Relaxed structures: amorphous Si59Ba20Al13Zr8 oxide

A learned potential made each cell by melting and quenching, and DFT then relaxed it at 0 K.

A cell of the glass, with its volume free (Al4Ba7O61Si21Zr3), relaxed in r2SCAN+rVV10:
96
Lattice="11.4131 0 0 0 11.4131 0 0 0 11.4131" pbc="T T T"
O 3.035 8.43 0.286
Al 9.145 1.584 0.563
Ba 9.993 5.811 0.556
O 2.623 11.06 0.643
O 5.416 7.014 0.92
O 3.432 3.328 1.111
O 2.833 5.912 1.314
Si 10.01 10.003 1.325
O 0.884 1.954 1.378
Al 3.769 7.404 1.434
O 9.419 0.119 1.5
Zr 2.947 1.432 1.507
O 9.148 3.087 1.509
O 7.33 5.023 1.52
O 8.758 8.964 1.673
O 4.853 0.696 1.845
Si 6.109 6.028 2.016
Si 3.442 4.617 2.081
O 11.261 9.823 2.291
Si 8.08 3.877 2.438
O 6.206 9.922 2.525
O 4.94 5.03 2.562
O 7.09 2.742 2.978
O 10.86 6.218 3.102
O 3.636 7.938 3.111
Si 5.318 11.179 3.065
O 6.682 6.975 3.17
O 2.56 4.32 3.432
Zr 7.705 8.692 3.389
Ba 11.164 0.799 3.52
O 2.576 1.645 3.509
O 8.767 4.702 3.67
O 4.018 10.464 3.793
Si 9.686 5.981 4.148
Ba 0.653 8.268 4.065
O 6.136 0.615 4.178
Si 6.393 2.201 4.327
Si 2.248 3.01 4.313
Si 4.12 8.917 4.26
O 8.982 7.434 4.429
O 5.038 2.982 4.598
O 8.326 10.155 4.554
O 0.722 2.88 4.906
O 5.516 8.76 5.208
O 10.827 10.14 5.416
O 9.436 0.903 5.647
O 7.368 2.523 5.586
O 10.196 5.702 5.703
O 3.198 8.682 5.654
Si 9.325 10.643 5.73
O 2.852 3.3 5.883
Al 4.593 3.723 6.062
O 4.844 5.426 6.269
Si 8.639 2.073 6.454
O 9.76 3.24 6.526
Al 1.177 3.158 6.602
Si 4.569 8.81 6.6
Si 10.31 4.687 6.961
O 8.77 10.315 7.192
O 0.46 4.553 7.342
Ba 9.021 7.876 7.309
O 4.568 10.19 7.407
O 5.221 3.081 7.589
Si 5.357 6.06 7.64
O 1.106 1.833 7.744
O 4.912 7.637 7.653
O 6.958 5.953 7.883
O 8.251 1.655 7.952
O 9.453 5.296 8.178
O 3.342 0.775 8.594
Ba 10.53 0.083 8.687
O 10.782 8.883 8.738
O 2.894 3.399 8.837
Si 4.473 11.052 8.785
Si 2.234 1.891 8.905
Si 4.521 3.652 8.938
O 4.605 5.31 8.92
Si 8.036 5.426 9.07
O 5.905 0.219 9.189
Zr 6.926 2.056 9.469
O 7.65 3.959 9.575
O 4.008 10.077 10.009
O 8.306 6.617 10.07
O 1.351 9.728 10.139
O 5.158 2.872 10.158
Ba 2.032 5.788 10.186
Si 11.364 8.818 10.219
O 1.615 1.724 10.375
O 10.466 1.781 10.846
O 0.21 7.385 10.855
O 7.75 1.176 11.012
Si 2.709 9.844 11.025
O 0.436 4.072 11.097
O 10.317 9.772 11.132
Si 0.444 2.492 11.317
Ba 6.678 10.102 11.382

A cell of the glass, with its volume free (Al6Ba7O64Si21Zr3), relaxed in r2SCAN+rVV10:
101
Lattice="11.2882 0 0 0 11.2882 0 0 0 11.2882" pbc="T T T"
O 2.086 8.332 0.249
O 5.467 7.385 0.321
Al 0.12 3.654 0.433
Ba 5.991 4.8 0.363
O 9.198 6.126 0.396
O 8.679 1.151 0.476
Si 6.225 8.755 0.639
O 7.86 8.889 0.648
Si 8.515 2.739 0.736
O 1.356 11.064 0.683
Si 2.725 0.675 0.76
Zr 10.656 0.766 0.792
O 10.027 3.072 1.307
Si 2.756 3.7 1.282
O 1.346 4.446 1.349
O 10.317 9.862 1.252
O 2.547 2.117 1.563
O 3.864 11.23 1.724
O 7.377 3.11 1.759
Si 8.944 9.209 1.81
Si 9.064 6.277 1.999
O 5.802 9.012 2.215
O 7.555 5.878 2.344
Ba 3.354 8.018 2.335
O 3.816 4.325 2.389
O 9.465 7.789 2.431
O 10.13 5.384 2.817
O 10.877 0.845 2.892
O 8.258 9.974 3.104
Si 4.261 0.431 3.237
O 4.695 2.021 3.35
Al 6.597 9.645 3.641
Si 4.439 3.579 3.711
O 5.663 11.09 3.767
Ba 7.53 1.734 3.892
Al 7.093 5.437 3.964
O 2.995 0.027 4.125
O 10.082 3.088 4.103
O 5.841 4.247 4.093
Si 11.018 1.773 4.196
Si 9.98 4.691 4.278
O 1.228 2.283 4.494
O 6.75 7.025 4.547
Ba 10.963 9.544 4.62
O 2.36 8.335 4.703
O 3.392 3.709 4.922
O 8.493 4.897 4.865
O 11.186 5.315 5.158
O 10.355 0.913 5.431
O 6.638 9.212 5.536
Si 2.25 2.819 5.641
O 9.134 8.033 5.644
Si 7.558 7.719 5.742
Al 2.932 11.238 5.856
Si 2.88 7.639 6.036
O 2.289 6.119 6.115
O 4.521 7.796 6.318
O 4.362 10.432 6.322
O 2.844 1.585 6.45
O 7.94 1.623 6.381
Si 0.917 5.299 6.419
O 1.453 10.581 6.543
Si 5.311 9.226 6.614
O 1.416 3.769 6.672
Si 9.45 1.319 6.833
O 11.122 8.644 7.128
O 7.501 7.1 7.215
O 2.377 8.293 7.46
Si 1.169 9.383 7.608
O 9.647 11.166 7.635
O 10.091 2.48 7.71
O 0.057 5.879 7.671
Zr 9.529 7.452 7.8
Ba 7.247 3.522 8.14
O 5.895 9.293 8.141
Ba 1.076 1.476 8.634
O 5.147 0.378 8.824
O 3.445 2.971 8.821
O 9.064 8.945 8.944
O 8.921 5.806 9.028
O 1.311 9.94 9.114
Si 9.182 10.557 9.078
O 4.813 5.319 9.262
O 2.222 5.396 9.35
Si 6.132 10.518 9.277
Al 0.607 5.942 9.363
O 7.659 11.046 9.356
Si 3.522 4.418 9.529
Ba 3.97 7.721 9.54
Al 4.553 1.788 9.667
O 11.28 7.497 9.829
O 5.913 2.731 10.108
O 10.32 10.947 10.185
O 10.953 4.757 10.371
Si 9.343 5.159 10.405
O 3.301 0.973 10.606
O 8.485 3.781 10.674
O 5.739 9.79 10.718
Zr 0.53 9.187 10.847
O 0.463 2.106 11.024
O 3.486 4.051 11.175

A cell of the glass, with its volume free (Al4Ba8O64Si22Zr3), relaxed in r2SCAN+rVV10:
101
Lattice="11.4594 0 0 0 11.4594 0 0 0 11.4594" pbc="T T T"
O 4.584 8.232 0.067
Si 5.605 9.427 0.108
Al 8.772 1.625 0.274
O 5.646 5.162 0.387
O 7.156 8.963 0.367
O 11.312 6.366 0.47
O 8.286 0.004 0.602
Si 1.957 1.767 0.595
Si 11.067 0.129 0.731
O 3.51 1.275 0.744
O 9.801 4.23 0.78
Ba 3.085 6.449 0.831
O 7.638 2.845 0.91
O 10.413 1.677 1.035
O 5.214 10.694 1.034
O 1.188 0.426 1.145
O 1.502 3.053 1.464
Si 8.455 3.981 1.685
Zr 8.674 9.711 1.671
Si 4.398 0.356 1.797
Si 5.991 5.297 1.931
O 10.597 10.551 1.889
Si 10.91 6.768 2.015
O 7.652 5.321 2.069
O 9.675 7.793 2.063
O 5.462 1.437 2.313
Zr 11.217 3.379 2.367
O 5.453 6.663 2.544
O 0.817 7.396 2.73
O 5.477 4.012 2.787
O 10.739 5.362 2.81
O 9.097 3.331 3.031
O 3.566 11.081 2.999
O 7.996 9.775 3.388
Si 5.479 2.545 3.506
O 0.161 2.143 3.835
O 3.089 7.003 3.81
Ba 0.95 10.738 3.908
Al 4.788 7.287 4.043
O 5.006 9.001 3.979
Si 1.544 6.867 4.118
O 4.028 2.418 4.249
O 6.844 2.303 4.31
Ba 8.182 7.129 4.285
Si 4.306 10.378 4.353
O 1.206 5.322 4.501
Al 8.356 3.055 4.632
O 5.255 11.445 5.096
O 5.763 6.448 5.223
O 9.476 1.929 5.308
O 0.961 7.838 5.315
Si 11.093 2.002 5.406
O 3.127 10.283 5.493
O 8.216 4.51 5.565
Ba 7.792 11.131 5.623
Si 3.809 2.728 5.846
O 0.282 0.663 5.986
O 2.676 3.887 6.032
Si 1.224 4.585 5.972
O 0.073 3.453 6.072
O 8.824 8.733 6.116
O 5.222 3.423 6.23
O 3.488 1.448 6.739
Al 4.172 11.297 6.661
Zr 5.357 5.274 6.812
Si 0.795 7.459 6.918
O 0.896 5.829 6.999
O 9.389 6.273 6.994
O 3.724 6.456 6.975
Si 8.509 4.908 7.122
Si 9.328 7.895 7.388
O 10.965 8.193 7.538
O 5.702 10.54 7.478
O 9.202 0.833 7.828
O 7.106 5.387 7.807
O 1.964 8.183 7.803
O 9.084 3.619 7.907
Si 3.293 7.341 8.222
O 3.437 10.739 8.36
Ba 0.824 11.185 8.366
Si 9.505 2.198 8.599
O 4.53 8.309 8.639
O 1.967 3.852 8.685
O 4.626 4.535 8.74
O 8.546 8.261 8.723
Si 4.802 9.93 8.684
O 11.17 2.311 8.765
Si 3.179 4.704 9.44
O 2.869 6.349 9.467
Ba 8.342 10.612 9.544
Si 0.823 3.148 9.598
O 8.766 2.081 10.052
Ba 6.948 6.76 10.13
O 5.64 10.179 10.061
O 9.242 5.786 10.196
O 0.11 4.304 10.443
O 1.548 1.963 10.489
O 10.858 11.123 10.679
Ba 5.432 2.866 10.812
O 3.211 4.189 10.949
Si 10.421 5.265 11.052

A cell of the glass, with its volume free (Al4Ba7O63Si22Zr3), relaxed in r2SCAN+rVV10:
99
Lattice="11.5014 0 0 0 11.5014 0 0 0 11.5014" pbc="T T T"
O 4.626 2.856 0.122
O 9.092 2.897 0.107
O 3.763 6.964 0.238
Ba 7.331 9.327 0.319
Si 3.557 1.686 0.492
O 0.164 9.911 0.475
O 7.734 0.786 0.56
Si 9.848 6.669 0.563
O 8.333 7.079 0.825
Si 1.556 9.164 0.864
O 2.302 2.516 1.137
O 11.432 3.559 1.146
O 2.11 5.09 1.2
O 4.646 9.259 1.32
O 1.532 7.637 1.374
O 4.117 0.596 1.506
Si 2.784 6.566 1.533
Si 1.426 3.716 1.754
O 9.817 0.102 2.034
Ba 7.608 4.769 2.002
O 10.512 6.376 2.043
Si 8.337 0.731 2.076
O 2 10.124 2.135
Al 3.773 10.55 2.151
Zr 11.427 10.824 2.816
O 7.298 11.126 2.774
O 8.402 2.116 2.898
O 3.51 6.672 2.918
O 10.975 8.868 2.911
O 1.115 0.903 3.438
O 1.319 3.596 3.357
Si 10.686 7.33 3.367
O 4.049 10.344 3.837
Si 0.884 2.267 4.248
O 9.277 7.264 4.205
O 0.341 6.844 4.34
O 7.105 5.796 4.361
Si 7.274 11.043 4.408
Al 9.147 1.97 4.537
O 10.827 2.456 4.645
Ba 5.06 7.266 4.723
O 10.968 10.719 4.775
Ba 1.781 8.862 4.941
O 7.273 9.513 4.947
O 8.521 0.361 4.963
O 5.933 0.192 5.096
Si 8.3 6.436 5.192
Si 4.452 10.991 5.247
O 1.821 2.584 5.595
O 8.18 2.918 5.577
O 3.471 0.657 5.751
O 2.688 6.864 5.95
Ba 0.578 5.119 6.063
O 9.151 5.332 6.072
O 4.368 9.719 6.233
Si 10.488 10.699 6.315
O 7.73 7.455 6.353
Si 3.153 2.091 6.463
O 4.484 3.007 6.535
Si 7.785 9.062 6.474
O 9.288 9.639 6.656
Si 8.516 3.963 6.752
O 10.144 0.623 6.998
O 0.372 10.115 7.036
O 4.779 5.796 7.064
Si 3.315 6.483 7.394
O 7.095 4.08 7.518
Al 5.339 4.234 7.535
Ba 6.993 1.109 7.566
O 6.761 9.587 7.61
O 9.723 3.372 7.669
O 2.625 1.87 7.981
O 2.275 5.446 8.069
O 3.645 7.842 8.22
Zr 4.748 9.508 8.284
O 2.551 10.462 8.547
O 4.867 0.027 8.605
Zr 10.567 1.751 8.628
Si 0.923 10.404 8.563
Al 3.234 0.558 8.995
O 0.442 0.362 9.073
O 4.926 3.854 9.22
O 0.27 9.244 9.467
O 8.949 1.164 9.611
O 11.251 3.151 10.048
Ba 2.387 3.991 9.988
O 6.792 2.33 10.18
O 5.152 8.891 10.275
O 3 1.109 10.606
Si 5.731 3.548 10.607
O 9.345 9.954 10.574
Si 10.729 9.254 10.721
Si 8.155 1.804 10.858
O 10.693 7.689 11.154
O 2.658 9.297 11.187
Si 10.483 3.725 11.345
O 10.004 5.25 11.26
O 6.456 4.693 11.382
Si 4.104 8.545 11.444

A cell of the glass, with its volume free (Al6Ba7O64Si21Zr3), relaxed in r2SCAN+rVV10:
101
Lattice="11.5121 0 0 0 11.5121 0 0 0 11.5121" pbc="T T T"
Si 7.538 8.461 0.281
O 10.152 2.358 0.38
O 0.135 4.558 0.398
O 1.145 0.355 0.499
Si 5.134 6.742 0.633
O 4.537 10.133 0.553
O 1.131 6.845 0.945
O 5.296 1.274 0.978
O 6.198 7.903 1.001
O 8.73 8.846 1.227
O 5.595 5.351 1.278
O 3.714 7.131 1.294
O 10.204 11.157 1.634
Al 9.815 1.324 1.81
O 8.057 1.366 1.76
Al 4.535 11.34 1.773
Si 2.368 6.615 2.004
Si 1.594 11.482 2.023
O 1.491 9.875 2.139
O 3.06 0.503 2.246
Al 9.547 9.769 2.463
O 2.298 5.117 2.567
O 10.864 8.55 2.684
Si 5.991 5.17 2.85
Zr 6.552 1.794 2.87
O 6.702 3.73 2.852
Ba 10.782 5.151 3.053
O 0.737 0.537 3.25
O 10.357 2.282 3.203
O 1.953 7.614 3.208
Si 0.852 8.821 3.196
O 6.996 6.361 3.287
O 5.499 11.345 3.251
O 4.663 5.249 3.784
O 8.549 10.293 3.762
O 1.228 3.088 3.947
Si 0.189 1.854 4
Zr 3.045 4.02 4.178
O 4.397 2.49 4.329
O 8.975 5.366 4.747
Si 5.091 10.663 4.729
Si 7.767 6.433 4.765
O 0.726 9.156 4.79
O 3.762 9.796 4.752
O 6.844 1.795 4.868
O 8.27 7.966 4.891
Si 7.974 9.554 5.066
O 0.395 6.403 5.159
O 6.328 9.699 5.151
O 0.018 1.324 5.53
Ba 4.424 7.313 5.512
Si 5.356 1.945 5.576
O 4.853 0.381 5.818
O 2.526 4.846 5.912
O 6.698 6.014 5.893
Si 0.489 7.884 5.855
Al 0.804 5.137 6.321
O 11.239 3.757 6.403
O 8.593 10.117 6.426
Ba 2.112 10.937 6.478
Ba 7.999 3.955 6.641
O 10.678 8.108 6.683
Si 0.295 2.297 6.849
O 1.858 7.965 6.755
O 5.402 2.877 6.857
O 1.84 2.186 7.244
Al 9.823 9.413 7.4
O 11.14 10.546 7.719
O 0.487 5.779 7.937
O 10.83 1.662 8.009
O 4.034 6.97 8.222
Ba 3.615 3.688 8.548
O 8.95 6.052 8.528
O 6.666 7.423 8.544
Zr 1.98 7.181 8.708
Si 11.102 0.244 8.78
O 9.089 8.716 8.834
Al 10.566 5.57 8.996
Si 8.218 7.391 9.099
Si 5.194 7.504 9.213
O 1.153 0.23 9.398
O 4.886 9.059 9.618
O 10.35 3.966 9.71
O 1.634 8.685 9.684
O 10.061 11.506 9.947
O 5.43 0.127 10.121
O 5.51 2.732 10.192
O 2.085 5.633 10.232
O 11.163 6.604 10.314
O 0.938 2.56 10.531
O 5.073 6.573 10.54
Ba 8.01 1.183 10.579
Si 1.638 1.117 10.668
O 3.227 1.41 10.673
O 8.047 7.335 10.734
Si 5.411 10.119 10.721
Si 4.849 1.492 10.888
Si 11.079 3.31 10.99
O 7.007 9.828 11.011
Ba 11.129 9.329 11.131
Si 0.815 5.878 11.191

A cell of the glass, with its volume free (Al4Ba8O64Si22Zr3), relaxed in r2SCAN+rVV10:
101
Lattice="11.4282 0 0 0 11.4282 0 0 0 11.4282" pbc="T T T"
O 0.309 1.321 0.039
O 0.598 5.852 0.035
O 3.188 4.888 0.249
Si 4.881 5.067 0.169
Si 10.187 0.998 0.297
O 4.182 9.785 0.275
O 2.601 7.523 0.444
Si 10.538 5.198 0.509
Si 2.079 6.039 0.795
O 5.385 0.585 0.855
Si 8.178 7.334 0.923
Zr 4.703 7.982 0.881
O 9.462 6.289 1.142
Ba 1.587 10.255 1.06
Ba 1.76 2.785 1.592
O 10.84 4.131 1.637
O 5.544 4.905 1.634
O 8.908 8.653 1.558
Ba 7.356 2.844 1.741
O 6.701 7.357 1.672
O 9.792 1.227 1.897
O 1.812 5.706 2.342
Si 4.939 0.438 2.456
O 3.31 0.62 2.532
O 4.165 7.306 2.664
O 5.247 10.274 2.882
O 10.351 10.336 2.874
Si 9.049 9.378 2.975
Si 10.575 0.5 3.14
O 0.72 0.776 3.093
O 5.732 1.576 3.255
O 7.913 5.426 3.282
Zr 5.912 6.242 3.389
O 7.749 10.195 3.432
Ba 10.795 5.948 3.587
Si 6.296 9.704 4.02
Al 2.352 0.567 4.061
O 4.331 5.101 4.06
Zr 2.82 6.362 4.1
O 1.166 7.777 4.241
O 9.389 8.309 4.195
O 6.272 8.11 4.28
O 1.985 10.264 4.268
O 9.818 1.011 4.483
O 2.193 2.39 4.46
O 8.363 3.228 4.511
O 11.078 3.322 4.578
Si 7.952 4.808 4.775
O 1.626 4.934 5.033
Si 9.729 2.501 5.097
Si 1.184 9.164 5.082
Si 1.196 3.387 5.241
O 3.649 0.482 5.327
O 6.513 5.181 5.343
O 5.992 10.568 5.364
Ba 4.869 2.962 5.489
O 11.142 9.769 5.465
O 3.731 7.41 5.618
O 9.122 5.445 5.702
Si 9.831 8.876 5.686
Si 4.67 11.03 6.175
O 8.657 9.757 6.323
O 10.268 7.571 6.57
O 1.735 8.837 6.614
O 9.681 2.627 6.669
O 1.043 2.974 6.817
Si 3.277 8.346 6.861
O 4.14 9.72 6.94
Si 9.672 6.134 7.084
O 5.08 0.663 7.362
Al 10.94 3.453 7.542
O 10.873 5.211 7.612
Ba 5.85 6.661 7.603
Si 8.468 10.212 7.899
O 7.48 0.058 8.036
O 5.664 4.121 7.958
O 8.53 6.403 8.171
O 3.457 7.542 8.217
O 9.916 10.586 8.498
O 7.742 8.952 8.607
Si 6.062 0.478 8.655
Ba 1.326 0.747 9.023
O 10.659 2.767 9.102
Si 6.327 3.466 9.237
Ba 1.121 7.444 9.203
O 7.966 3.606 9.262
O 6.099 1.88 9.41
Al 8.613 7.674 9.413
O 5.456 10.913 9.776
O 10.169 8.187 9.918
Si 9.38 3.253 9.959
Al 10.509 9.9 10.009
O 0.823 9.936 10.051
O 9.811 4.677 10.608
O 5.668 4 10.66
O 3.151 0.6 10.785
O 7.741 7.269 10.827
O 5.016 6.556 10.963
O 9.113 2.097 11.084
Si 4.52 11.267 11.077
O 9.861 10.916 11.291
